Relaxed point defects in Ti2V2C3 (C2/m)

Each is one defect in a periodic cell, named by the atoms that it adds and removes. Nearby atoms may have rearranged, and its site needn't be the most stable one. Unless it was free, the lattice is the bulk crystal's, which may come from another functional.

S in place of one C atom (C29STi20V20), relaxed in PBEsol:
70
Lattice="-3.7697 7.4967 -4.9432 -3.7697 -7.4967 -4.9432 -9.9791 0 -0.0228" pbc="T T T"
Ti -13.862 0.002 -9.245
C -15.278 -1.513 -8.636
C -10.348 0.002 -8.628
C -15.278 1.518 -8.636
V -11.572 -1.498 -8.139
V -11.572 1.502 -8.139
V -6.451 0.002 -8.027
V -14.734 -4.492 -6.717
V -9.733 -2.988 -6.705
V -14.705 -1.512 -6.703
V -9.747 0.002 -6.704
V -14.705 1.517 -6.703
V -9.733 2.991 -6.705
V -14.734 4.496 -6.717
C -10.929 -4.47 -6.224
C -5.968 -2.996 -6.206
C -10.963 -1.495 -6.22
C -5.936 0.002 -6.161
C -10.963 1.499 -6.22
C -5.968 3 -6.206
C -10.929 4.474 -6.224
Ti -12.282 -5.906 -5.634
Ti -7.413 -4.482 -5.61
Ti -12.387 -2.995 -5.616
Ti -7.389 -1.493 -5.594
Ti -12.398 0.002 -5.629
Ti -7.39 1.497 -5.594
Ti -12.387 2.999 -5.616
Ti -7.413 4.486 -5.61
Ti -12.282 5.91 -5.634
S -13.746 -7.495 -4.965
C -8.756 -5.987 -4.953
C -13.745 -4.496 -4.965
C -8.756 -2.978 -4.953
C -13.745 -1.504 -4.965
C -8.756 0.002 -4.953
C -13.745 1.508 -4.965
C -8.756 2.982 -4.953
C -13.745 4.5 -4.965
C -8.756 5.991 -4.953
Ti -5.23 -5.906 -4.273
Ti -10.098 -4.482 -4.296
Ti -5.124 -2.995 -4.291
Ti -10.122 -1.493 -4.312
Ti -5.112 0.002 -4.278
Ti -10.122 1.497 -4.313
Ti -5.124 2.999 -4.291
Ti -10.098 4.486 -4.296
Ti -5.23 5.91 -4.273
C -6.582 -4.47 -3.683
C -11.544 -2.996 -3.701
C -6.548 -1.495 -3.686
C -11.576 0.002 -3.745
C -6.548 1.499 -3.686
C -11.544 3 -3.701
C -6.582 4.474 -3.683
V -2.778 -4.492 -3.19
V -7.778 -2.987 -3.202
V -2.807 -1.513 -3.204
V -7.764 0.002 -3.202
V -2.807 1.517 -3.204
V -7.778 2.991 -3.202
V -2.778 4.496 -3.19
V -11.061 0.002 -1.88
V -5.94 -1.498 -1.768
V -5.94 1.502 -1.768
C -2.234 -1.513 -1.272
C -7.163 0.002 -1.279
C -2.234 1.517 -1.271
Ti -3.65 0.002 -0.661
